Relaxed structures from a DFT study of interstitial H near the interface of amorphous Al2O3 on amorphous InGaZn4O7

They can include metastable forms and reference structures, such as a clean host or a free molecule. Learned potentials proposed many of the starting structures, and made any amorphous part.

A periodic cell (Al52Ga11HIn11O155Zn44, charge +1), relaxed in r2SCAN:
274
Lattice="11 0 0 0 11 0 0 0 25.5228" pbc="T T T"
O 2.181 0.312 0.04
Al 3.619 1.347 0.065
Zn 3.569 4.389 0.051
Zn 0.546 1.308 0.211
O 5.525 3.898 0.179
O 8.553 7.739 0.179
Al 10.691 4.564 0.364
Zn 2.25 6.967 0.398
Zn 10.512 7.892 0.421
Zn 5.089 8.643 0.408
Ga 6.652 0.511 0.519
O 7.013 9.741 0.598
In 7.555 5.81 0.661
O 3.21 8.835 0.812
Zn 8.615 2.342 1.42
O 6.021 7.195 1.448
O 2.994 5.589 1.455
O 3.948 1.904 1.714
O 10.415 1.581 1.839
O 6.862 1.404 2.122
O 7.746 4.011 2.086
O 0.883 7.609 2.076
In 7.75 8.453 2.124
O 10.849 4.481 2.155
In 5.678 3.214 2.278
Zn 4.457 6.525 2.379
Zn 1.351 5.708 2.586
O 8.743 6.635 2.589
Zn 2.351 8.913 2.643
Zn 10.723 10.91 2.775
O 9.538 9.387 2.945
Ga 3.041 0.978 3.051
O 1.671 10.702 3.05
Zn 0.339 2.791 3.169
O 4.881 4.893 3.343
Zn 10.485 7.699 3.49
In 8.96 4.846 3.637
O 3.8 7.915 3.622
O 6.948 9.589 3.648
Zn 6.314 0.605 3.805
O 2.158 2.458 3.816
O 4.408 10.989 3.783
O 5.386 2.503 4.44
Zn 5.222 9.028 4.416
O 1.944 5.497 4.457
Ga 8.654 10.053 4.577
O 10.217 3.417 4.711
In 3.42 3.88 4.679
O 10.284 0.204 4.76
Zn 5.717 5.85 4.823
O 0.948 8.425 4.797
O 9.962 6.364 5.067
Zn 2.609 7.325 5.073
O 7.553 5.101 5.244
Zn 1.046 10.392 5.2
O 7.653 0.47 5.312
Zn 4.348 0.682 5.641
O 6.356 7.461 5.58
Zn 9.434 1.633 5.816
In 0.378 4.88 5.77
O 8.922 8.714 5.817
Ga 8.142 6.934 5.875
O 2.498 0.355 6.136
In 6.45 3.35 6.126
O 4.651 4.737 6.097
O 4.997 9.842 6.185
In 10.787 8.024 6.543
O 1.854 3.651 6.663
O 3.268 7.76 6.831
Zn 6.624 10.837 6.84
Zn 1.524 1.72 6.977
O 8.207 2.574 6.989
O 5.445 1.528 7.11
Zn 5.318 8.211 7.206
Zn 2.876 9.679 7.322
O 0.577 6.258 7.449
O 0.812 9.605 7.355
O 10.716 1.511 7.523
O 8.737 6.967 7.718
Zn 4.678 5.154 7.99
O 6.261 4.091 8.218
Zn 2.374 6.852 8.243
Zn 9.674 2.92 8.34
O 6.679 9.725 8.401
Ga 1.988 3.883 8.529
O 5.602 6.823 8.509
Zn 4.176 1.177 8.565
Zn 6.806 2.264 8.62
Zn 0.086 10.887 8.604
Zn 7.305 5.744 8.684
O 2.563 2.172 8.904
O 3.822 10.303 8.917
Zn 10.319 5.832 8.953
In 8.262 8.611 9.013
O 8.819 4.604 9.142
O 3.126 5.177 9.151
O 0.378 4.05 9.361
O 9.54 10.126 9.616
O 8.425 2.035 9.765
O 2.172 7.807 9.835
O 5.597 1.38 9.966
Zn 5.655 10.281 10.097
O 1.184 0.019 10.218
O 7.56 7.2 10.379
Zn 5.552 7.335 10.371
Ga 8.565 0.417 10.644
Ga 8.391 3.701 10.66
O 10.398 6.724 10.686
In 2.811 9.635 10.681
In 2.172 1.732 10.994
Zn 3.519 5.104 11.241
Ga 1.064 7.281 11.166
O 4.74 8.863 11.233
Zn 0.437 4.395 11.315
O 7.199 10.451 11.307
Ga 5.421 2.38 11.482
O 6.756 3.709 11.477
Zn 10.827 10.23 11.498
O 3.777 3.209 11.593
O 9.85 0.838 11.845
Zn 8.859 7.376 11.8
O 3.397 0.298 11.908
O 5.021 6.156 11.884
O 9.607 4.031 11.955
O 1.759 5.76 12.041
O 1.141 8.89 12.047
O 0.905 2.747 12.234
H 7.761 2.797 12.68
Zn 6.53 5.293 12.711
O 9.398 9.011 12.692
Zn 4.76 7.855 12.969
Ga 10.09 2.247 13.071
Zn 7.669 9.85 13.065
O 5.492 1.596 13.236
O 8.153 2.267 13.393
O 8.099 6.352 13.437
Al 4.01 0.52 13.523
Zn 9.669 5.267 13.579
Zn 0.004 8.673 13.697
O 3.007 7.517 13.834
Al 1.94 6.083 13.931
Zn 4.216 3.3 14.047
Zn 1.517 2.59 14.145
O 0.128 6.701 14.058
O 6.386 8.368 14.079
O 2.654 4.436 14.228
O 0.04 1.212 14.296
O 6.19 4.204 14.256
O 10.418 3.748 14.394
O 4.215 9.95 14.39
O 3.129 1.646 14.46
Ga 6.713 2.34 14.611
O 7.149 10.711 14.717
Al 7.616 7.326 14.921
O 1.253 9.633 14.861
Al 2.856 8.867 14.957
Al 5.78 9.724 15.316
Al 0.332 0.037 15.505
O 1.653 6.068 15.844
O 9.164 7.77 15.791
O 5.2 2.868 15.918
Al 10.994 6.784 15.921
O 7.814 1.836 16.024
Al 5.951 4.748 16.006
O 4.292 5.476 16.047
O 9.711 10.39 15.995
Al 8.131 0.145 16.102
Al 10.676 3.778 16.104
Al 2.657 4.603 16.088
O 6.772 6.382 16.122
O 1.408 3.274 16.229
O 10.088 5.418 16.587
O 3.229 8.297 16.582
O 5.307 0.018 16.654
O 6.47 8.833 16.709
O 0.91 0.59 16.989
O 7.41 4.184 17.035
Al 9.764 8.945 17.007
O 0.351 8.163 17.062
Al 4.957 1.673 17.174
O 9.843 2.922 17.32
Al 1.656 2.013 17.493
Al 3.605 6.423 17.475
Al 8.636 5.294 17.625
Al 7.969 2.565 17.651
Al 6.464 7.374 17.768
Al 1.949 8.578 17.819
O 7.735 10.885 17.832
O 3.336 1.554 17.915
O 2.952 4.696 17.878
Al 6.097 10.138 18.039
O 6.202 2.311 18.321
O 5.112 6.399 18.424
O 7.842 6.573 18.548
O 2.5 7.161 18.658
O 9.519 9.382 18.706
O 2.213 10.011 18.79
O 1.128 2.889 18.933
O 8.825 1.848 19.142
Al 10.24 3.023 19.147
O 5.911 8.707 19.078
Al 3.329 0.316 19.22
O 9.193 4.53 19.185
Al 8.941 0.084 19.288
O 5.088 0.08 19.35
Al 2.49 4.141 19.472
Al 5.749 3.094 19.801
O 3.944 3.119 20.11
O 6.492 4.677 20.129
O 1.153 5.256 20.094
Al 5.223 5.908 20.128
Al 10.032 8.464 20.1
Al 8.197 5.598 20.209
O 0.759 8.363 20.15
O 10.69 0.209 20.284
Al 2.054 6.928 20.361
Al 1.203 10.106 20.412
O 9.333 6.972 20.505
Al 5.026 8.628 20.61
O 7.74 10.76 20.598
O 3.587 5.584 20.655
O 2.465 0.384 20.777
Al 6.091 0.33 20.888
O 10.577 2.986 20.971
O 3.301 8.332 21.011
O 5.872 2.045 21.206
O 5.861 7.148 21.224
Al 0.597 4.328 21.455
Al 10.754 1.381 21.695
O 9.543 9.166 21.675
O 5.298 9.967 21.697
Al 4.197 2.632 21.876
O 2.224 3.716 22.071
O 8.382 5.538 22.078
O 1.838 6.614 22.166
Al 9.029 7.284 22.231
Al 8.399 10.448 22.261
O 0.974 10.03 22.363
O 9.233 1.1 22.535
Al 3.299 5.331 22.537
Al 2.358 0.285 22.58
O 3.946 1.131 22.793
O 4.72 4.082 22.826
Al 2.966 8.064 22.782
O 6.84 0.297 23.045
O 1.075 1.577 22.961
O 10.806 4.776 22.99
O 7.629 7.952 23.018
Al 5.974 7.219 23.114
O 4.21 6.827 23.19
O 10.441 7.472 23.312
O 7.56 3.362 23.411
Al 8.973 4.55 23.37
Al 10.629 9.295 23.387
Al 5.07 10.558 23.419
O 3.26 9.835 23.524
Al 7.905 1.641 23.567
Al 0.829 6.335 23.686
Al 1.649 3.238 23.799
O 8.979 9.932 23.924
Al 6.048 4.208 24.005
O 2.281 5.074 24.107
O 5.756 8.858 24.13
O 6.541 5.873 24.221
O 1.935 7.854 24.256
Al 7.698 8.892 24.576
O 3.038 2.729 24.767
Al 2.126 9.567 25.043
O 5.047 0.409 25.116
O 0.404 3.142 25.131
O 0.303 9.542 25.103
O 9.077 4.707 25.154
O 8.034 1.476 25.297
O 0.346 6.13 25.449

A periodic cell (Al52Ga11HIn11O155Zn44, charge +1), relaxed in r2SCAN:
274
Lattice="11 0 0 0 11 0 0 0 25.5228" pbc="T T T"
O 2.196 0.326 0.009
Al 3.638 1.358 0.056
Zn 3.58 4.397 0.055
Zn 0.565 1.329 0.208
O 5.529 3.893 0.184
O 8.575 7.761 0.191
Al 10.697 4.581 0.36
Zn 2.275 6.962 0.369
Zn 10.533 7.904 0.433
Zn 5.103 8.645 0.391
Ga 6.665 0.511 0.521
O 7.025 9.741 0.597
In 7.574 5.827 0.67
O 3.222 8.841 0.802
Zn 8.629 2.325 1.427
O 3.003 5.601 1.453
O 6.024 7.207 1.454
O 3.961 1.878 1.718
O 10.428 1.559 1.841
O 6.889 1.376 2.132
O 7.757 3.999 2.071
O 0.875 7.604 2.088
In 7.753 8.463 2.136
O 10.853 4.476 2.154
In 5.702 3.196 2.284
Zn 4.473 6.514 2.391
Zn 1.359 5.705 2.579
O 8.714 6.616 2.594
Zn 2.359 8.891 2.626
Zn 10.705 10.898 2.801
Ga 3.045 0.95 3.048
O 9.537 9.363 2.993
O 1.666 10.675 3.048
Zn 0.328 2.78 3.173
O 4.862 4.869 3.346
Zn 10.473 7.658 3.502
In 8.933 4.82 3.648
O 3.795 7.902 3.629
O 6.957 9.591 3.687
Zn 6.327 0.614 3.844
O 2.154 2.426 3.811
O 4.408 10.975 3.81
O 5.492 2.486 4.399
Zn 5.246 8.968 4.431
O 1.938 5.471 4.454
Ga 8.658 10.005 4.641
O 10.179 3.364 4.715
In 3.403 3.85 4.675
O 10.28 0.165 4.808
O 0.926 8.365 4.824
Zn 5.72 5.759 4.852
O 9.933 6.316 5.066
Zn 2.608 7.3 5.078
Zn 1.041 10.318 5.169
O 7.546 5.012 5.282
O 7.677 0.442 5.388
O 6.337 7.39 5.594
Zn 4.308 0.578 5.669
In 0.359 4.829 5.749
Zn 9.415 1.581 5.919
Ga 8.113 6.847 5.934
O 8.895 8.648 5.879
O 2.455 0.258 6.136
O 4.647 4.638 6.108
In 6.448 3.24 6.179
O 5.017 9.772 6.199
O 1.82 3.588 6.632
In 10.764 7.952 6.571
O 3.275 7.73 6.842
Zn 6.615 10.796 6.905
O 5.401 1.462 7.049
Zn 1.504 1.651 6.96
O 8.191 2.485 7.171
Zn 5.339 8.164 7.25
O 0.558 6.173 7.434
O 0.806 9.5 7.413
Zn 2.847 9.631 7.366
O 10.688 1.502 7.556
O 8.681 6.815 7.759
Zn 4.669 5.1 7.985
O 6.252 4.037 8.232
Zn 2.339 6.785 8.214
O 6.651 9.552 8.391
Ga 1.97 3.816 8.499
O 5.575 6.745 8.53
Zn 0.017 10.833 8.544
Zn 4.237 1.198 8.58
Zn 9.71 2.869 8.566
O 2.52 2.07 8.791
Zn 6.981 2.342 8.81
Zn 7.288 5.593 8.883
Zn 10.23 5.72 8.931
O 3.823 10.306 8.934
O 3.095 5.112 9.096
In 8.254 8.457 9.109
O 0.387 3.99 9.399
O 8.791 4.458 9.415
O 9.451 10.095 9.554
O 5.689 1.372 9.942
O 2.352 7.657 9.873
O 8.564 2.017 10.089
Zn 5.623 10.208 10.067
O 1.076 10.917 10.178
O 10.42 7.108 10.273
O 7.484 7.034 10.42
Zn 5.463 7.261 10.389
Ga 8.506 0.303 10.713
In 2.771 9.562 10.662
In 2.1 1.649 10.868
Ga 1.071 7.186 11.077
Ga 8.418 3.651 11.159
Zn 3.445 5.054 11.222
O 4.714 8.825 11.236
Zn 10.7 9.801 11.235
O 3.635 3.14 11.295
O 7.163 10.25 11.26
Ga 5.36 2.445 11.425
O 6.601 3.861 11.416
Zn 0.369 4.362 11.369
Zn 8.946 6.939 11.727
O 3.266 0.23 11.841
O 9.595 4.935 11.908
O 4.896 6.128 11.93
O 1.149 8.77 12.003
O 9.724 0.244 12.09
O 0.692 2.595 12.085
O 1.677 5.699 12.072
O 9.372 8.65 12.593
Zn 6.434 5.334 12.759
Ga 10.243 1.745 12.923
O 8.6 2.607 12.9
Zn 4.694 7.844 12.986
Zn 7.721 9.615 13.012
O 5.362 1.617 13.086
Al 3.958 0.52 13.399
O 7.998 6.312 13.56
Zn 10.986 8.651 13.66
Zn 9.689 5.327 13.845
O 2.965 7.51 13.868
Al 1.978 6.013 14.015
O 6.3 8.341 14.078
Zn 1.543 2.797 14.152
Zn 4.463 3.072 14.169
O 2.868 4.398 14.215
O 0.194 6.764 14.215
O 3.037 1.647 14.339
O 4.186 9.998 14.345
O 0.115 1.384 14.443
O 0.005 4.06 14.426
O 6.246 4.149 14.379
Ga 7.796 3.107 14.477
O 7.239 10.607 14.626
O 1.238 9.702 14.764
H 8.766 4.364 14.938
Al 2.828 8.917 14.92
Al 7.552 7.378 14.964
Al 5.768 9.805 15.246
Al 0.389 0.069 15.53
O 9.019 7.911 15.823
O 7.915 1.922 15.869
O 1.778 5.937 15.935
Al 8.138 0.198 15.978
O 4.354 5.738 16.016
Al 0.216 6.796 16.03
O 9.75 10.482 15.953
Al 3.032 4.444 16.148
Al 5.911 4.849 16.088
O 4.652 3.27 16.186
Al 10.955 3.971 16.198
O 6.836 6.415 16.231
O 1.61 3.26 16.301
O 5.365 0.199 16.557
O 3.155 8.399 16.567
O 10.16 5.552 16.677
O 6.291 8.899 16.695
O 0.968 0.554 17.035
O 7.434 4.199 16.99
O 0.361 8.263 17.035
Al 9.747 9.021 16.957
Al 4.912 1.804 17.15
O 9.952 3.029 17.237
Al 3.541 6.526 17.436
Al 1.688 1.996 17.547
Al 8.054 2.597 17.574
Al 8.606 5.403 17.586
O 7.761 10.961 17.727
Al 6.445 7.482 17.806
Al 1.936 8.687 17.838
O 3.104 4.764 17.94
O 3.351 1.552 17.968
Al 6.096 10.244 17.976
O 6.245 2.369 18.239
O 5.055 6.565 18.446
O 7.802 6.62 18.589
O 2.43 7.222 18.631
O 9.527 9.432 18.677
O 1.158 2.943 18.941
O 2.25 10.061 18.851
O 8.905 1.883 19.033
Al 10.276 3.104 19.106
O 9.165 4.565 19.132
O 6.013 8.83 19.098
Al 8.977 0.126 19.233
O 5.132 0.151 19.331
Al 3.37 0.356 19.277
Al 2.549 4.204 19.499
Al 5.776 3.115 19.753
O 3.979 3.122 20.119
O 6.478 4.71 20.081
O 1.155 5.302 20.073
Al 5.213 5.946 20.099
Al 10.032 8.503 20.077
Al 8.195 5.636 20.187
O 0.759 8.421 20.158
O 10.713 0.254 20.284
Al 2.042 6.975 20.345
Al 1.214 10.153 20.443
O 9.373 6.989 20.488
O 3.587 5.593 20.644
Al 5.068 8.655 20.589
O 7.796 10.836 20.564
O 2.486 0.428 20.814
Al 6.141 0.355 20.872
O 10.567 3.041 20.945
O 3.335 8.348 20.99
O 5.936 2.077 21.171
O 5.879 7.168 21.208
Al 0.596 4.378 21.438
Al 10.77 1.441 21.678
O 9.541 9.191 21.656
O 5.325 10.001 21.673
Al 4.281 2.639 21.866
O 2.21 3.772 22.059
O 8.382 5.562 22.053
O 1.849 6.647 22.153
Al 9.05 7.309 22.21
Al 8.438 10.499 22.239
O 0.984 10.066 22.382
O 9.261 1.145 22.538
Al 3.304 5.345 22.525
Al 2.377 0.325 22.605
O 3.988 1.157 22.796
O 4.734 4.095 22.827
Al 2.991 8.082 22.764
O 6.866 0.327 23.013
O 1.09 1.621 22.95
O 10.805 4.818 22.979
O 7.652 7.946 23.026
Al 5.993 7.228 23.104
O 4.228 6.84 23.175
O 10.454 7.502 23.302
O 7.569 3.387 23.413
Al 8.973 4.587 23.359
Al 10.643 9.319 23.394
Al 5.095 10.578 23.403
O 3.284 9.854 23.511
Al 7.923 1.669 23.566
Al 0.837 6.361 23.674
Al 1.661 3.268 23.788
O 8.991 9.957 23.91
Al 6.056 4.223 24.017
O 2.297 5.1 24.106
O 5.775 8.878 24.113
O 6.545 5.888 24.232
O 1.955 7.874 24.242
Al 7.722 8.902 24.569
O 3.04 2.744 24.769
Al 2.141 9.576 25.031
O 5.069 0.422 25.104
O 0.412 3.161 25.123
O 9.088 4.737 25.144
O 0.317 9.55 25.11
O 8.04 1.485 25.293
O 0.361 6.145 25.443

A periodic cell (Al52Ga11HIn11O155Zn44, charge +1), relaxed in r2SCAN:
274
Lattice="11 0 0 0 11 0 0 0 25.5228" pbc="T T T"
O 2.176 0.325 0.013
Al 3.617 1.359 0.054
Zn 3.567 4.385 0.06
Zn 0.551 1.332 0.212
O 5.512 3.876 0.183
O 8.569 7.772 0.19
Zn 2.267 6.944 0.347
Al 10.677 4.587 0.358
Zn 5.09 8.646 0.395
Ga 6.644 0.509 0.516
Zn 10.525 7.911 0.457
O 7.004 9.739 0.595
In 7.568 5.831 0.671
O 3.205 8.835 0.792
Zn 8.624 2.309 1.431
O 2.997 5.6 1.449
O 6.018 7.208 1.446
O 3.952 1.881 1.712
O 10.427 1.555 1.85
O 6.88 1.366 2.13
O 7.764 3.986 2.069
O 0.869 7.6 2.095
In 7.751 8.46 2.136
O 10.852 4.474 2.151
In 5.707 3.191 2.281
Zn 4.471 6.513 2.386
Zn 1.359 5.703 2.582
O 8.704 6.604 2.582
Zn 2.362 8.882 2.624
Zn 10.71 10.895 2.81
Ga 3.056 0.945 3.049
O 9.543 9.356 2.993
O 1.675 10.67 3.053
Zn 0.347 2.777 3.171
O 4.881 4.872 3.334
Zn 10.485 7.663 3.522
In 8.956 4.81 3.637
O 3.799 7.899 3.623
O 6.962 9.57 3.69
Zn 6.337 0.602 3.845
O 2.168 2.417 3.824
O 4.418 10.968 3.804
O 5.481 2.492 4.399
O 1.957 5.448 4.45
Zn 5.25 8.962 4.438
Ga 8.667 9.994 4.646
O 10.214 3.361 4.718
In 3.444 3.836 4.668
O 10.304 0.148 4.819
Zn 5.754 5.751 4.838
O 0.952 8.37 4.837
O 9.962 6.309 5.053
Zn 2.626 7.276 5.075
Zn 1.081 10.324 5.152
O 7.575 4.994 5.273
O 7.682 0.429 5.372
O 6.383 7.377 5.58
Zn 4.328 0.565 5.664
In 0.39 4.817 5.756
Zn 9.452 1.57 5.912
Ga 8.156 6.833 5.919
O 8.935 8.64 5.885
O 4.667 4.652 6.104
O 2.476 0.248 6.159
In 6.47 3.236 6.179
O 5.013 9.748 6.215
In 10.809 7.959 6.589
O 1.857 3.574 6.666
O 3.297 7.673 6.832
Zn 6.63 10.774 6.894
O 5.426 1.451 7.037
Zn 1.541 1.651 6.97
O 8.236 2.478 7.148
Zn 5.373 8.114 7.229
Zn 2.924 9.59 7.347
O 0.593 6.157 7.436
O 0.875 9.453 7.493
O 10.745 1.476 7.588
O 8.723 6.794 7.747
Zn 4.7 5.114 7.982
O 6.264 4.018 8.229
Zn 2.369 6.78 8.232
O 6.733 9.584 8.405
Zn 9.744 2.852 8.542
Ga 2.009 3.809 8.523
Zn 4.269 1.168 8.56
O 5.61 6.745 8.557
Zn 0.117 10.828 8.586
Zn 7.038 2.327 8.769
O 2.607 2.102 8.91
Zn 7.317 5.577 8.864
Zn 10.261 5.706 8.925
O 3.874 10.284 8.933
O 3.143 5.091 9.15
In 8.302 8.437 9.075
O 0.425 3.978 9.414
O 8.829 4.434 9.383
O 9.516 10.066 9.566
O 5.737 1.377 9.91
O 2.425 7.654 9.891
O 8.612 1.992 10.088
Zn 5.663 10.178 10.052
O 10.472 7.106 10.258
O 1.168 10.95 10.253
O 7.539 7.033 10.422
Zn 5.524 7.26 10.413
Ga 8.534 0.267 10.689
In 2.847 9.575 10.673
In 2.202 1.664 10.972
Ga 8.486 3.641 11.121
Ga 1.117 7.191 11.062
Zn 3.486 5.093 11.211
Zn 10.752 9.79 11.205
O 4.753 8.802 11.286
O 7.162 10.29 11.294
Ga 5.47 2.439 11.365
O 6.678 3.851 11.403
Zn 0.428 4.35 11.353
O 3.775 3.173 11.581
Zn 9.002 6.915 11.705
O 3.536 0.283 11.79
O 9.65 4.905 11.885
O 4.947 6.112 11.966
O 1.198 8.775 12
O 9.745 0.206 12.079
O 1.702 5.703 12.065
O 0.748 2.607 12.169
O 9.362 8.607 12.613
Zn 6.494 5.304 12.761
Ga 10.251 1.705 12.888
O 8.625 2.628 12.954
Zn 4.686 7.799 13.015
Zn 7.71 9.55 12.991
O 5.71 1.588 13.099
Al 4.177 0.502 13.391
O 8 6.216 13.631
Zn 0.001 8.662 13.611
Zn 9.662 5.292 13.798
Zn 4.312 3.295 13.876
O 2.938 7.49 13.922
Al 1.921 6.028 14.023
Ga 7.161 2.414 14.078
O 0.149 6.734 14.131
O 6.33 8.291 14.134
O 3.257 1.666 14.228
Zn 1.611 2.635 14.248
O 2.793 4.47 14.235
O 6.217 4.054 14.314
O 4.218 9.951 14.325
O 0.077 1.345 14.443
O 7.178 10.637 14.586
O 10.65 3.911 14.683
O 1.216 9.697 14.767
H 10.13 3.115 14.88
Al 2.813 8.923 14.931
Al 7.589 7.304 14.982
Al 5.774 9.734 15.26
Al 0.341 0.044 15.549
O 7.879 1.919 15.755
O 9.125 7.87 15.78
Al 8.1 0.193 15.947
Al 10.893 6.889 15.944
O 9.681 10.458 15.933
Al 5.931 4.753 16.044
O 4.363 5.729 16.048
O 1.418 5.775 15.955
O 4.673 3.249 16.142
O 1.79 3.198 16.21
Al 3.157 4.351 16.157
O 6.902 6.338 16.276
Al 0.304 4.314 16.361
O 5.281 0.148 16.544
O 9.97 5.567 16.648
O 3.131 8.367 16.567
O 6.407 8.905 16.716
O 7.377 4.079 17.023
O 0.318 8.269 17.03
Al 9.728 9.041 16.976
O 0.877 0.521 17.064
Al 4.71 1.757 17.091
O 10.633 3.062 17.355
Al 7.701 2.398 17.55
Al 3.566 6.492 17.502
Al 1.4 2.081 17.568
Al 8.468 5.36 17.567
O 7.668 0.116 17.702
Al 1.898 8.659 17.832
O 3.185 1.545 17.914
O 3.071 4.761 17.941
Al 6.44 7.492 17.858
Al 6.039 10.275 17.989
O 6.038 2.299 18.242
O 5.049 6.582 18.492
O 7.762 6.609 18.625
O 2.409 7.209 18.636
O 9.419 9.465 18.661
O 8.908 1.947 18.824
O 2.19 10.039 18.843
Al 10.287 3.164 19.104
O 9.146 4.571 19.095
O 5.985 8.854 19.097
Al 8.97 0.201 19.223
Al 3.257 0.392 19.237
O 1.267 2.89 19.164
O 5.027 0.135 19.329
Al 2.538 4.178 19.529
Al 5.703 3.112 19.76
O 3.948 3.116 20.142
O 6.45 4.688 20.075
O 1.124 5.312 20.073
Al 5.203 5.939 20.138
O 0.691 8.427 20.135
Al 9.961 8.513 20.055
Al 8.198 5.616 20.181
O 10.645 0.288 20.251
Al 1.99 6.975 20.346
Al 1.156 10.154 20.425
O 9.356 6.983 20.482
O 7.756 10.928 20.527
Al 5.02 8.661 20.585
O 3.569 5.583 20.654
O 2.421 0.419 20.805
Al 6.072 0.361 20.845
O 10.472 3.062 20.957
O 3.291 8.348 20.987
O 5.903 2.076 21.172
O 5.849 7.184 21.218
Al 0.568 4.366 21.428
O 9.454 9.202 21.616
Al 10.738 1.458 21.674
O 5.309 9.996 21.672
Al 4.249 2.639 21.882
O 8.358 5.558 22.044
O 2.182 3.781 22.069
O 1.82 6.653 22.153
Al 9.015 7.315 22.199
Al 8.391 10.525 22.218
O 0.911 10.086 22.362
O 9.23 1.153 22.532
Al 3.275 5.347 22.533
Al 2.333 0.325 22.59
O 3.951 1.148 22.785
O 4.709 4.096 22.836
Al 2.96 8.081 22.763
O 1.057 1.633 22.942
O 6.838 0.331 23.016
O 10.785 4.824 22.975
O 7.626 7.93 23.044
Al 5.963 7.234 23.116
O 4.198 6.843 23.178
O 10.426 7.52 23.278
O 7.546 3.389 23.413
Al 8.954 4.586 23.351
Al 10.606 9.331 23.403
Al 5.067 10.578 23.399
O 3.239 9.856 23.496
Al 7.897 1.672 23.569
Al 0.799 6.371 23.666
Al 1.632 3.278 23.791
O 8.959 9.965 23.89
Al 6.036 4.223 24.022
O 2.273 5.108 24.116
O 5.744 8.884 24.109
O 6.513 5.889 24.241
O 1.92 7.88 24.238
Al 7.704 8.905 24.568
O 3.014 2.742 24.764
Al 2.117 9.576 25.033
O 5.046 0.424 25.097
O 0.387 3.164 25.125
O 9.07 4.742 25.135
O 0.29 9.559 25.111
O 8.024 1.482 25.293
O 0.333 6.155 25.438
